Relaxed structures: P21/c MoO2(100) on Fm-3m Na2Te(111)

3 cells of MoO2(100) on 4 of Na2Te(111), with [010] along [10-1]; the film is strained by +5.0% and +4.7% in the plane and −3.3% along its normal. The learned potential PET-MAD placed the film on the substrate, for up to three pairs of terminations. DFT then relaxed up to 6 Å on each side of the interface, with the rest of the substrate held and the rest of the film rigid, and the same atoms of each slab alone.

The interface (36 Mo, 40 Na, 72 O and 20 Te atoms), relaxed in r2SCAN+rVV10:
168
Lattice="5.1078 0 0 0 17.6938 0 0 0 46.08" pbc="T T F"
Na 2.556 1.477 6.852
Na 0.002 5.901 6.852
Na 2.556 10.324 6.852
Na 0.002 14.748 6.852
Te 0.004 2.951 7.722
Te 2.558 7.375 7.722
Te 0.004 11.798 7.722
Te 2.558 16.222 7.722
Na 0.007 0.006 8.822
Na 2.561 4.429 8.822
Na 0.007 8.853 8.822
Na 2.561 13.276 8.822
Na 5.103 2.945 10.884
Na 2.549 7.369 10.884
Na 5.103 11.792 10.884
Na 2.549 16.216 10.884
Te 0 0 11.933
Te 2.554 4.423 11.933
Te 0 8.847 11.933
Te 2.554 13.27 11.933
Na 2.554 1.474 12.976
Na 0 5.898 12.976
Na 2.554 10.321 12.976
Na 0 14.745 12.976
Na 0 0 15.061
Na 2.554 4.423 15.061
Na 0 8.847 15.061
Na 2.554 13.27 15.061
Te 2.554 1.474 16.104
Te 0 5.898 16.104
Te 2.554 10.321 16.104
Te 0 14.745 16.104
Na 0 2.949 17.146
Na 2.554 7.372 17.146
Na 0 11.796 17.146
Na 2.554 16.219 17.146
Na 2.554 1.474 19.232
Na 0 5.898 19.232
Na 2.554 10.321 19.232
Na 0 14.745 19.232
Te 0 2.949 20.274
Te 2.554 7.372 20.274
Te 0 11.796 20.274
Te 2.554 16.219 20.274
Na 2.651 4.52 21.213
Na 2.448 13.38 21.236
Na 0.062 8.777 21.342
Na 5.033 17.628 21.352
Na 4.232 11.567 23.237
Na 0.826 2.757 23.257
Na 2.69 7.63 23.586
Na 2.346 16.483 23.606
Te 3.841 4.864 24.03
Te 1.155 13.721 24.028
Te 4.948 0.064 24.573
Te 0.083 8.892 24.566
Na 1.128 5.538 25.464
Na 3.87 14.371 25.469
Na 3.699 2.48 25.606
Na 1.308 11.328 25.601
O 2.551 6.887 26.58
O 2.455 15.734 26.577
O 2.531 0.999 26.691
O 2.205 3.904 26.683
O 2.476 9.848 26.688
O 2.793 12.749 26.684
Mo 3.556 5.187 27.234
Mo 1.367 8.169 27.247
Mo 1.442 14.036 27.235
Mo 3.637 17.016 27.247
Mo 1.308 2.195 27.372
Mo 3.693 11.045 27.374
O 4.767 3.561 27.626
O 0.232 12.41 27.625
O 0.079 6.545 27.657
O 4.926 15.392 27.657
O 0.048 0.679 27.827
O 4.956 9.528 27.826
O 2.286 2.673 28.939
O 2.643 5.631 28.876
O 2.328 8.526 28.888
O 2.715 11.521 28.94
O 2.358 14.477 28.876
O 2.674 17.371 28.887
Mo 3.827 4.03 29.367
Mo 1.137 6.947 29.355
Mo 1.174 12.876 29.367
Mo 3.865 15.794 29.355
Mo 1.117 1.049 29.455
Mo 3.885 9.896 29.455
O 0.183 5.178 30.044
O 4.817 14.024 30.043
O 4.779 2.264 30.093
O 4.799 8.121 30.083
O 0.222 11.112 30.094
O 0.203 16.967 30.083
O 2.762 3.932 31.144
O 2.232 6.871 31.147
O 2.238 12.779 31.144
O 2.765 15.717 31.145
O 2.245 0.967 31.172
O 2.754 9.814 31.171
Mo 3.725 2.145 31.854
Mo 1.275 5.093 31.857
Mo 3.725 8.043 31.854
Mo 1.275 10.991 31.857
Mo 3.725 13.941 31.854
Mo 1.275 16.889 31.857
O 4.894 0.555 32.387
O 0.102 3.506 32.389
O 4.894 6.453 32.387
O 0.102 9.404 32.389
O 4.894 12.351 32.387
O 0.102 15.302 32.389
O 2.651 2.556 33.462
O 2.348 5.503 33.464
O 2.651 8.454 33.462
O 2.348 11.401 33.464
O 2.651 14.352 33.462
O 2.348 17.299 33.464
Mo 3.831 0.98 33.996
Mo 1.172 3.925 33.994
Mo 3.831 6.878 33.996
Mo 1.172 9.823 33.994
Mo 3.831 12.775 33.996
Mo 1.172 15.721 33.994
O 0.203 2.169 34.724
O 4.793 5.118 34.728
O 0.203 8.067 34.724
O 4.793 11.016 34.728
O 0.203 13.965 34.724
O 4.793 16.914 34.728
O 2.727 0.87 35.784
O 2.27 3.82 35.787
O 2.727 6.767 35.784
O 2.27 9.718 35.787
O 2.727 12.665 35.784
O 2.27 15.616 35.787
Mo 1.321 2.073 36.469
Mo 3.682 5.023 36.469
Mo 1.321 7.971 36.469
Mo 3.682 10.921 36.469
Mo 1.321 13.869 36.469
Mo 3.682 16.819 36.469
O 0.11 0.473 36.979
O 4.889 3.42 36.974
O 0.11 6.371 36.979
O 4.889 9.317 36.974
O 0.11 12.269 36.979
O 4.889 15.215 36.974
O 2.346 2.426 38.158
O 2.653 5.374 38.165
O 2.346 8.324 38.158
O 2.653 11.272 38.165
O 2.346 14.222 38.158
O 2.653 17.17 38.165
Mo 1.022 0.879 38.584
Mo 3.98 3.829 38.581
Mo 1.022 6.777 38.584
Mo 3.98 9.727 38.581
Mo 1.022 12.675 38.584
Mo 3.98 15.625 38.581
O 4.962 2.176 39.249
O 0.042 5.125 39.245
O 4.962 8.074 39.249
O 0.042 11.023 39.245
O 4.962 13.972 39.249
O 0.042 16.921 39.245

The strained slab of P21/c MoO2(100) alone (36 Mo and 72 O atoms), relaxed in r2SCAN+rVV10:
108
Lattice="5.1078 0 0 0 17.6938 0 0 0 25.92" pbc="T T F"
O 2.596 1.017 6.653
O 2.381 3.962 6.659
O 2.603 6.909 6.662
O 2.387 9.861 6.659
O 2.598 12.811 6.656
O 2.387 15.764 6.657
Mo 1.412 2.23 7.35
Mo 3.568 5.179 7.351
Mo 1.414 8.128 7.353
Mo 3.576 11.076 7.353
Mo 1.411 14.024 7.352
Mo 3.575 16.976 7.352
O 0.115 0.703 7.745
O 4.867 3.653 7.746
O 0.115 6.608 7.749
O 4.877 9.555 7.747
O 0.114 12.502 7.745
O 4.876 15.456 7.747
O 2.329 2.692 8.941
O 2.655 5.643 8.943
O 2.333 8.592 8.943
O 2.655 11.538 8.942
O 2.33 14.489 8.941
O 2.654 17.436 8.941
Mo 1.125 1.082 9.441
Mo 3.861 4.033 9.442
Mo 1.127 6.981 9.441
Mo 3.86 9.929 9.442
Mo 1.126 12.879 9.442
Mo 3.86 15.827 9.441
O 4.801 2.286 10.122
O 0.183 5.235 10.122
O 4.8 8.184 10.121
O 0.186 11.134 10.123
O 4.802 14.083 10.123
O 0.186 17.031 10.122
O 2.228 1 11.199
O 2.757 3.948 11.199
O 2.231 6.895 11.198
O 2.753 9.845 11.197
O 2.229 12.795 11.197
O 2.753 15.742 11.196
Mo 3.718 2.177 11.902
Mo 1.268 5.125 11.905
Mo 3.718 8.075 11.902
Mo 1.268 11.023 11.905
Mo 3.718 13.973 11.902
Mo 1.268 16.921 11.905
O 4.886 0.587 12.435
O 0.094 3.538 12.436
O 4.886 6.485 12.435
O 0.094 9.436 12.436
O 4.886 12.383 12.435
O 0.094 15.333 12.436
O 2.644 2.588 13.51
O 2.341 5.535 13.511
O 2.644 8.486 13.51
O 2.341 11.433 13.511
O 2.644 14.384 13.51
O 2.341 17.331 13.511
Mo 3.824 1.011 14.044
Mo 1.165 3.956 14.042
Mo 3.824 6.909 14.044
Mo 1.165 9.854 14.042
Mo 3.824 12.807 14.044
Mo 1.165 15.752 14.042
O 0.196 2.201 14.772
O 4.786 5.15 14.776
O 0.196 8.099 14.772
O 4.786 11.048 14.776
O 0.196 13.997 14.772
O 4.786 16.946 14.776
O 2.72 0.901 15.832
O 2.263 3.851 15.834
O 2.72 6.799 15.832
O 2.263 9.749 15.834
O 2.72 12.697 15.832
O 2.263 15.647 15.834
Mo 1.313 2.104 16.517
Mo 3.674 5.054 16.517
Mo 1.313 8.002 16.517
Mo 3.674 10.952 16.517
Mo 1.313 13.9 16.517
Mo 3.674 16.85 16.517
O 0.103 0.505 17.026
O 4.882 3.451 17.021
O 0.103 6.403 17.026
O 4.882 9.349 17.021
O 0.103 12.301 17.026
O 4.882 15.247 17.021
O 2.339 2.458 18.206
O 2.646 5.406 18.212
O 2.339 8.356 18.206
O 2.646 11.304 18.212
O 2.339 14.254 18.206
O 2.646 17.202 18.212
Mo 1.015 0.91 18.631
Mo 3.973 3.861 18.629
Mo 1.015 6.808 18.631
Mo 3.973 9.758 18.629
Mo 1.015 12.706 18.631
Mo 3.973 15.656 18.629
O 4.955 2.208 19.297
O 0.034 5.156 19.292
O 4.955 8.105 19.297
O 0.034 11.054 19.292
O 4.955 14.003 19.297
O 0.034 16.952 19.292
